Relaxed structures: P4mm BaTiO3(110) on F-43m BP(110)

2 cells of BaTiO3(110) on 3 of BP(110), with [1-10] along [1-1-2]; the film is strained by −1.4% and −2.9% in the plane and +1.9% along its normal. The learned potential PET-MAD placed the film on the substrate, for up to three pairs of terminations. DFT then relaxed up to 6 Å on each side of the interface, with the rest of the substrate held and the rest of the film rigid, and the same atoms of each slab alone.

The interface (42 B, 14 Ba, 42 O, 42 P and 14 Ti atoms), relaxed in r2SCAN+rVV10:
154
Lattice="3.201 4.527 0 -6.4021 4.527 0 0 0 56" pbc="T T F"
P 0 1.087 6.987
P -3.201 5.614 6.987
P 0 5.614 6.987
B -1.599 2.029 7.458
B -4.801 6.556 7.458
B -1.599 6.556 7.458
B 0 0.004 8.706
P -4.801 3.427 8.729
P -1.6 3.427 8.729
P 1.601 3.427 8.729
B -3.201 4.531 8.706
B 0 4.531 8.706
P 0.001 1.128 10.326
B -1.599 2.262 10.339
P -3.2 5.655 10.326
P 0.001 5.655 10.326
B -4.801 6.789 10.339
B -1.6 6.789 10.339
B 0 0 11.932
P -4.802 3.395 11.932
P -1.601 3.395 11.932
P 1.601 3.395 11.932
B -3.201 4.527 11.932
B 0 4.527 11.932
P 0 1.132 13.533
B -1.6 2.264 13.533
B 1.6 2.263 13.533
P -3.201 5.659 13.533
P 0 5.659 13.533
B -1.601 6.79 13.533
B 0 0 15.133
P -4.802 3.395 15.133
P -1.601 3.395 15.133
P 1.601 3.395 15.133
B -3.201 4.527 15.133
B 0 4.527 15.133
P 0 1.132 16.734
B -1.6 2.264 16.734
B 1.6 2.263 16.734
P -3.201 5.659 16.734
P 0 5.659 16.734
B -1.601 6.79 16.734
B 0 0 18.334
P -4.802 3.395 18.334
P -1.601 3.395 18.334
P 1.601 3.395 18.334
B -3.201 4.527 18.334
B 0 4.527 18.334
P 0 1.132 19.935
B -1.6 2.264 19.935
B 1.6 2.263 19.935
P -3.201 5.659 19.935
P 0 5.659 19.935
B -1.601 6.79 19.935
B 0 0 21.536
P -4.802 3.395 21.536
P -1.601 3.395 21.536
P 1.601 3.395 21.536
B -3.201 4.527 21.536
B 0 4.527 21.536
P 0.001 1.138 23.147
B -1.606 2.261 23.137
P -3.208 5.666 23.127
P -0.006 5.653 23.141
B -1.605 6.788 23.117
B 1.602 2.274 23.154
P -1.614 3.385 24.74
B -3.215 4.516 24.713
B -0.006 4.506 24.745
P -1.609 7.921 24.701
B 0.011 0.021 24.765
P 1.606 3.414 24.766
B -1.622 2.22 26.32
P -0.015 5.619 26.342
P -3.226 5.72 26.317
B -1.584 6.743 26.251
P 0.017 1.177 26.378
B 1.595 2.343 26.418
B -3.225 4.253 27.489
P -1.618 7.879 27.806
P -1.67 3.304 27.964
B -6.319 4.584 27.984
B -0.114 4.574 28.039
P 1.642 3.468 28.089
O -0.461 5.346 29.212
O 0.41 0.661 29.285
Ba -3.348 5.275 30.396
Ba -0.12 2.951 30.677
O -1.72 7.465 30.715
Ti -0.184 6.302 30.778
Ti -3.317 8.741 30.814
O 1.496 5.216 30.909
O -2.518 3.031 31.999
O -4.128 7.399 32.028
O -5.676 5.2 32.088
O -0.964 5.235 32.074
O -0.125 2.954 33.491
Ti -1.735 4.121 33.524
O -3.33 5.219 33.534
Ti -4.873 6.415 33.538
Ba -1.708 7.498 33.52
Ba 1.476 5.246 33.565
O -2.533 2.956 34.937
O -0.938 5.215 34.907
O -4.138 7.49 34.903
O -5.738 5.224 34.956
Ba -0.092 2.979 36.376
Ba -3.293 5.242 36.376
O 1.424 5.218 36.377
Ti -0.023 6.404 36.375
O -1.777 7.481 36.377
Ti -3.224 8.667 36.375
O -2.561 2.944 37.784
O -5.762 5.207 37.784
O -0.96 5.207 37.837
O -4.161 7.471 37.837
O -0.177 2.954 39.243
Ti -1.624 4.14 39.241
O -3.378 5.218 39.243
Ba 1.509 5.242 39.241
Ti -4.825 6.404 39.241
Ba -1.692 7.506 39.241
O -0.961 5.207 40.649
O -4.162 7.471 40.649
O -2.56 2.944 40.702
O -5.761 5.207 40.702
Ba -0.092 2.979 42.106
Ba -3.293 5.242 42.106
O 1.424 5.218 42.108
Ti -0.023 6.404 42.106
O -1.777 7.481 42.108
Ti -3.224 8.667 42.106
O -2.561 2.944 43.514
O -5.762 5.207 43.514
O -0.96 5.207 43.568
O -4.161 7.471 43.568
Ba 1.495 5.241 44.937
Ba -1.706 7.504 44.937
O -0.161 2.954 44.983
Ti -1.633 4.165 44.99
O -3.362 5.218 44.983
Ti -4.835 6.428 44.99
O -2.56 2.934 46.345
O -5.761 5.198 46.345
O -0.998 5.147 46.443
O -4.199 7.41 46.443
Ti 0.003 6.536 47.754
Ti -3.199 8.8 47.754
O 1.381 5.114 47.862
O -1.821 7.377 47.862
Ba -0.121 2.973 47.977
Ba -3.322 5.237 47.977
O -2.515 2.993 49.025
O -5.716 5.256 49.025

The strained slab of P4mm BaTiO3(110) alone (14 Ba, 42 O and 14 Ti atoms), relaxed in r2SCAN+rVV10:
70
Lattice="3.201 4.527 0 -6.4021 4.527 0 0 0 33.6" pbc="T T F"
O -2.524 3.002 7.029
O -5.726 5.266 7.029
Ba -0.14 2.976 8.085
Ba -3.341 5.239 8.081
O 1.371 5.118 8.192
O -1.829 7.382 8.191
Ti -0.019 6.542 8.286
Ti -3.22 8.806 8.286
O -1.012 5.146 9.597
O -4.212 7.409 9.597
O -2.577 2.932 9.705
O -5.777 5.196 9.705
O -0.168 2.954 11.06
Ti -1.667 4.178 11.058
O -3.369 5.218 11.061
Ba 1.472 5.244 11.093
Ti -4.867 6.441 11.058
Ba -1.729 7.508 11.093
O -2.569 2.951 12.538
O -5.77 5.215 12.538
O -0.963 5.223 12.461
O -4.164 7.486 12.461
Ba -0.107 2.988 13.934
O 1.409 5.227 13.935
Ba -3.308 5.252 13.934
Ti -0.039 6.413 13.933
O -1.792 7.49 13.935
Ti -3.24 8.676 13.933
O -2.576 2.953 15.342
O -5.777 5.217 15.342
O -0.975 5.217 15.395
O -4.176 7.48 15.395
O -0.192 2.963 16.8
Ti -1.639 4.149 16.798
O -3.393 5.227 16.8
Ba 1.493 5.252 16.799
Ti -4.84 6.413 16.798
Ba -1.708 7.515 16.799
O -0.976 5.217 18.207
O -4.177 7.48 18.207
O -2.576 2.953 18.26
O -5.777 5.217 18.26
Ba -0.107 2.988 19.664
O 1.409 5.227 19.666
Ba -3.308 5.252 19.664
Ti -0.039 6.413 19.664
O -1.792 7.49 19.666
Ti -3.24 8.676 19.664
O -2.576 2.953 21.072
O -5.777 5.217 21.072
O -0.975 5.217 21.125
O -4.176 7.48 21.125
O -0.176 2.963 22.541
Ti -1.649 4.174 22.548
O -3.377 5.227 22.541
Ba 1.48 5.25 22.495
Ti -4.85 6.438 22.548
Ba -1.721 7.514 22.495
O -2.575 2.943 23.903
O -5.776 5.207 23.903
O -1.014 5.156 24.001
O -4.215 7.42 24.001
Ti -0.013 6.545 25.312
Ti -3.214 8.809 25.312
O 1.365 5.123 25.42
O -1.836 7.386 25.42
Ba -0.136 2.982 25.535
Ba -3.338 5.246 25.535
O -2.53 3.002 26.582
O -5.731 5.266 26.582
